Relaxed surfaces of NbTaO4 (I41/a)

Miller indices refer to the conventional cell with roughly a = 13.7 Å, c = 6.0 Å. A slab's termination, or an adsorbate's site, needn't be the most stable one. Unless it was free, the lattice is the bulk crystal's, which may come from another functional.

A (100) slab (16 Nb, 64 O and 16 Ta atoms), relaxed in r2SCAN:
96
Lattice="5.9523 0 0 0 13.7697 0 0 0 28.3125" pbc="T T F"
O 0.05 5.162 7.59
O 2.981 5.165 7.567
O 2.972 12.05 7.567
O 5.902 12.047 7.59
Nb 4.489 5.029 8.713
Nb 1.464 11.914 8.713
O 1.547 0.272 8.777
O 4.411 0.402 8.832
O 4.404 3.016 8.789
O 1.549 3.198 8.809
Ta 1.54 5.302 8.787
O 4.405 7.156 8.777
O 1.541 7.286 8.832
O 1.548 9.901 8.789
O 4.403 10.082 8.809
Ta 4.412 12.187 8.787
Nb 0.137 1.729 9.135
Nb 5.815 8.614 9.135
Ta 2.837 1.726 9.283
Ta 3.116 8.61 9.283
O 0.031 5.158 10.206
O 2.983 5.158 10.217
O 2.969 12.043 10.217
O 5.921 12.043 10.206
O 0.01 1.731 10.999
O 5.942 8.616 10.999
O 2.934 1.722 11.128
O 3.018 8.607 11.128
Ta 0.188 5.17 12.215
Ta 5.764 12.054 12.215
O 4.512 3.798 12.321
Nb 2.864 5.169 12.335
O 4.522 6.556 12.324
O 1.497 6.72 12.342
O 1.44 10.683 12.321
Nb 3.088 12.054 12.335
O 1.43 13.441 12.324
O 4.456 13.605 12.342
O 1.487 3.607 12.361
O 4.466 10.492 12.361
Ta 1.335 1.615 12.596
Nb 4.589 1.842 12.587
Ta 4.617 8.5 12.596
Nb 1.364 8.727 12.587
O 2.918 1.711 13.953
O 3.034 8.596 13.953
O 0.009 1.721 14.111
O 5.943 8.606 14.111
O 0.009 5.164 14.202
O 5.943 12.049 14.202
O 2.918 5.174 14.36
O 3.034 12.059 14.36
Nb 4.589 5.043 15.726
Ta 1.335 5.269 15.717
Nb 1.364 11.928 15.726
Ta 4.617 12.154 15.717
O 1.497 0.165 15.971
O 4.522 0.329 15.988
Nb 2.864 1.716 15.977
O 4.512 3.086 15.991
O 1.487 3.278 15.951
O 4.456 7.05 15.971
O 1.43 7.214 15.988
Nb 3.088 8.601 15.977
O 1.44 9.971 15.991
O 4.466 10.162 15.951
Ta 0.188 1.715 16.097
Ta 5.764 8.6 16.097
O 2.934 5.163 17.184
O 3.018 12.048 17.184
O 0.01 5.154 17.314
O 5.942 12.039 17.314
O 0.031 1.727 18.107
O 2.983 1.727 18.095
O 2.969 8.612 18.095
O 5.921 8.611 18.107
Ta 2.837 5.159 19.029
Ta 3.116 12.044 19.029
Nb 0.137 5.156 19.178
Nb 5.815 12.041 19.178
Ta 1.54 1.583 19.526
O 1.549 3.687 19.504
O 4.404 3.869 19.524
O 4.411 6.483 19.481
O 1.547 6.613 19.535
Ta 4.412 8.468 19.526
O 4.403 10.572 19.504
O 1.548 10.754 19.524
O 1.541 13.368 19.481
O 4.405 13.498 19.535
Nb 4.489 1.855 19.6
Nb 1.464 8.74 19.6
O 0.05 1.722 20.722
O 2.981 1.72 20.745
O 2.972 8.605 20.745
O 5.902 8.607 20.722

A (100) slab (16 Nb, 64 O and 16 Ta atoms), relaxed in r2SCAN:
96
Lattice="5.9523 0 0 0 13.7697 0 0 0 28.338" pbc="T T F"
O 0.04 1.711 7.58
O 2.956 1.715 7.579
O 2.996 8.6 7.579
O 5.913 8.596 7.58
Nb 4.486 1.845 8.701
Nb 1.466 8.73 8.701
Ta 1.515 1.576 8.798
O 1.504 3.685 8.816
O 4.426 3.863 8.794
O 4.434 6.474 8.84
O 1.507 6.599 8.777
Ta 4.438 8.461 8.798
O 4.449 10.57 8.816
O 1.526 10.748 8.794
O 1.518 13.359 8.84
O 4.445 13.484 8.777
Ta 2.827 5.15 9.163
Ta 3.125 12.035 9.163
Nb 0.121 5.151 9.301
Nb 5.831 12.036 9.301
O 2.956 1.718 10.241
O 5.948 1.726 10.187
O 0.004 8.611 10.187
O 2.996 8.603 10.241
O 2.961 5.156 11.011
O 2.992 12.041 11.011
O 0.043 5.16 11.15
O 5.909 12.044 11.15
Nb 0.154 1.712 12.212
Nb 5.798 8.597 12.212
O 4.424 0.321 12.345
Ta 2.834 1.713 12.334
O 4.429 3.086 12.333
O 1.529 7.206 12.345
Ta 3.118 8.598 12.334
O 1.524 9.971 12.333
O 1.501 0.161 12.355
O 1.51 3.278 12.366
O 4.452 7.046 12.355
O 4.442 10.162 12.366
Nb 4.347 5.045 12.609
Ta 1.648 5.261 12.624
Nb 1.605 11.93 12.609
Ta 4.304 12.146 12.624
O 0.069 5.171 13.992
O 5.883 12.056 13.992
O 2.981 5.151 14.129
O 2.971 12.036 14.129
O 5.947 1.734 14.209
O 0.005 8.619 14.209
O 2.907 1.714 14.346
O 3.045 8.598 14.346
Ta 1.328 1.624 15.714
Nb 4.581 1.84 15.729
Ta 4.624 8.509 15.714
Nb 1.371 8.725 15.729
O 1.466 3.607 15.972
O 4.5 3.799 16.005
Ta 0.142 5.171 16.004
O 4.505 6.564 15.993
O 1.475 6.724 15.983
O 4.487 10.492 15.972
O 1.452 10.683 16.005
Ta 5.81 12.056 16.004
O 1.447 13.449 15.993
O 4.477 13.609 15.983
Nb 2.822 5.173 16.126
Nb 3.131 12.058 16.126
O 2.933 1.725 17.188
O 3.019 8.61 17.188
O 0.016 1.729 17.327
O 5.937 8.614 17.327
O 0.02 5.167 18.097
O 5.932 12.052 18.097
O 2.98 5.159 18.151
O 2.972 12.044 18.151
Nb 2.855 1.734 19.037
Nb 3.098 8.619 19.037
Ta 0.149 1.735 19.175
Ta 5.803 8.62 19.175
O 4.494 0.41 19.498
O 4.502 3.022 19.544
O 1.473 3.2 19.522
Ta 1.462 5.309 19.54
O 1.458 7.295 19.498
O 1.45 9.907 19.544
O 4.48 10.084 19.522
Ta 4.491 12.194 19.54
O 1.469 0.286 19.561
Nb 4.442 5.04 19.637
O 4.483 7.17 19.561
Nb 1.51 11.925 19.637
O 0.02 5.17 20.759
O 2.937 5.174 20.758
O 3.016 12.058 20.758
O 5.933 12.055 20.759

A (110) slab (16 Nb, 64 O and 16 Ta atoms), relaxed in r2SCAN with the first 56 atoms held:
96
Lattice="5.9523 0 0 2.9762 9.7367 0 0 0 34.1388" pbc="T T F"
O 1.462 0.977 11.968
O 4.459 5.815 11.951
O 4.464 1.105 12.084
O 7.441 5.963 12.076
O 5.952 3.528 12.318
O 2.976 8.389 12.329
O 2.95 3.413 12.447
O 5.958 8.264 12.477
Ta 1.334 2.359 13.331
Nb 4.299 7.185 13.325
Nb 4.629 2.552 13.522
Ta 7.594 7.378 13.516
O 2.971 1.472 14.37
O 5.978 6.324 14.4
O 5.953 1.348 14.519
O 2.976 6.208 14.529
O 1.488 3.773 14.771
O 4.464 8.631 14.764
O 4.47 3.922 14.896
O 7.466 8.76 14.879
Nb 2.811 0.099 15.74
Ta 6.106 4.961 15.783
Ta 3.13 9.644 15.933
Nb 2.811 4.77 15.976
O 4.47 0.946 16.82
O 4.49 5.845 16.837
O 1.488 1.095 16.944
O 7.441 5.974 16.952
O 5.953 3.521 17.197
O 5.952 8.397 17.187
O 2.971 3.396 17.346
O 3.002 8.281 17.315
Nb 4.629 2.316 18.193
Ta 4.618 7.227 18.199
Ta 1.334 2.509 18.385
Nb 7.275 7.42 18.391
O 2.982 6.341 19.238
O 2.95 1.455 19.269
O 5.952 1.34 19.397
O 5.952 6.216 19.387
O 4.464 3.763 19.632
O 4.465 8.642 19.639
O 1.462 3.892 19.747
O 7.435 8.79 19.764
Nb 3.141 4.967 20.608
Ta 2.822 0.093 20.651
Ta 5.798 4.776 20.801
Nb 3.141 9.638 20.844
O 4.438 0.977 21.705
O 7.435 5.815 21.688
O 1.488 1.105 21.82
O 4.465 5.963 21.813
O 2.976 3.528 22.055
O 5.952 8.389 22.065
O 5.927 3.413 22.184
O 2.982 8.264 22.214
O 3.087 2.641 7.461
O 2.904 7.545 7.51
O 5.832 2.791 7.563
O 6.04 7.821 7.663
Nb 1.494 2.403 8.441
Nb 4.456 7.393 8.588
Ta 7.47 6.95 8.83
Ta 4.418 2.144 8.896
O 5.781 5.951 9.176
O 6.085 1.1 9.28
O 2.743 1.173 9.453
O 3.217 6.055 9.499
O 1.539 3.702 9.8
O 4.419 3.597 10.02
O 7.472 8.401 9.975
O 4.422 8.614 9.992
Nb 6.132 4.901 10.896
Ta 5.755 0.032 10.956
Ta 2.792 4.797 11.043
Nb 6.121 9.654 11.052
Ta 4.277 2.379 23.089
Nb 7.268 7.201 23.123
Nb 1.664 2.477 23.237
Ta 4.658 7.325 23.205
O 3.001 6.032 24.125
O 3.017 1.108 24.183
O 5.907 1.319 24.163
O 5.899 6.12 24.341
O 4.676 3.619 24.661
O 7.677 8.467 24.714
O 4.286 8.421 24.852
O 1.342 3.51 24.97
Ta 2.992 4.587 25.263
Ta 5.988 9.379 25.307
Nb 5.942 0.088 25.558
Nb 5.931 4.84 25.719
O 1.58 0.412 26.528
O 4.392 0.303 26.621
O 7.536 5.326 26.56
O 4.329 5.031 26.699

A (101) slab (16 Nb, 64 O and 16 Ta atoms), relaxed in r2SCAN:
96
Lattice="10.1814 0 0 0.87 10.1441 0 0 0 26.1323" pbc="T T F"
O 2.784 9.552 7.48
O 7.425 4.445 7.584
O 4.583 4.572 8.044
O 7.203 1.639 8.18
O 10.098 9.568 8.25
O 2.581 6.647 8.316
Ta 5.948 3.186 8.437
Nb 1.394 8.213 8.364
Nb 3.041 0.448 8.522
Nb 8.562 5.506 8.592
O 4.482 1.784 8.653
O 10.016 6.854 8.781
O 7.344 9.109 9.106
O 1.896 3.928 9.171
Ta 7.847 0.231 9.26
Ta 3.292 5.174 9.33
O 1.642 1.251 9.648
O 4.584 9.108 9.617
O 9.319 4.078 9.69
O 7.171 6.347 9.658
Nb 5.995 7.836 10.009
Ta 0.474 2.742 10.069
O 6.611 3.711 10.192
O 1.904 8.755 10.22
O 9.148 1.389 10.389
O 4.485 6.384 10.475
Nb 5.096 2.371 10.747
Ta 10.637 7.448 10.742
O 6.553 0.846 10.993
O 1.764 5.995 10.959
O 9.273 8.965 10.971
Ta 3.284 9.993 11.048
O 3.771 3.825 11.078
Ta 7.9 4.918 11.126
O 9.239 6.211 11.71
O 3.741 1.049 11.796
O 1.045 3.277 11.838
O 6.536 8.34 11.861
Nb 2.481 4.674 12.27
Ta 5.082 7 12.337
Nb 8.012 9.688 12.307
O 0.954 0.375 12.365
Nb 9.741 1.897 12.363
O 8.356 3.435 12.394
O 6.439 5.481 12.39
O 3.666 8.476 12.373
O 5.629 2.774 12.814
O 0.943 7.919 12.754
O 3.682 5.773 13.318
O 8.368 0.628 13.378
O 2.873 3.066 13.742
O 0.955 5.112 13.739
O 5.645 0.072 13.759
Ta 4.229 1.547 13.796
Nb 9.751 6.65 13.769
O 8.357 8.173 13.767
Nb 2.169 9.003 13.825
Nb 6.831 3.873 13.863
O 2.775 0.207 14.271
O 8.266 5.27 14.295
O 5.57 7.498 14.336
O 10.254 2.336 14.422
Ta 1.412 3.629 15.006
O 5.54 4.722 15.054
O 2.759 7.701 15.139
Ta 6.897 8.698 15.084
O 7.548 2.552 15.173
O 0.908 9.727 15.161
Ta 8.856 1.099 15.391
Nb 4.215 6.176 15.385
O 4.826 2.163 15.658
O 10.345 7.158 15.743
O 2.7 4.836 15.941
O 8.278 9.936 15.912
Nb 3.316 0.711 16.124
Ta 8.838 5.805 16.063
O 10.173 4.469 16.442
O 2.141 2.2 16.475
O 7.669 7.296 16.485
O 5.597 9.583 16.516
Ta 6.019 3.373 16.802
Ta 1.464 8.316 16.872
O 7.416 4.619 16.962
O 2.837 9.582 17.026
O 9.477 1.693 17.351
Nb 0.75 3.041 17.54
O 4.829 6.763 17.479
Nb 6.27 8.099 17.61
Ta 3.363 5.361 17.696
Nb 7.917 0.334 17.768
O 6.73 1.9 17.816
O 10.264 9.123 17.883
O 2.109 6.908 17.952
O 4.729 3.975 18.089
O 1.886 4.102 18.549
O 7.398 9.139 18.652
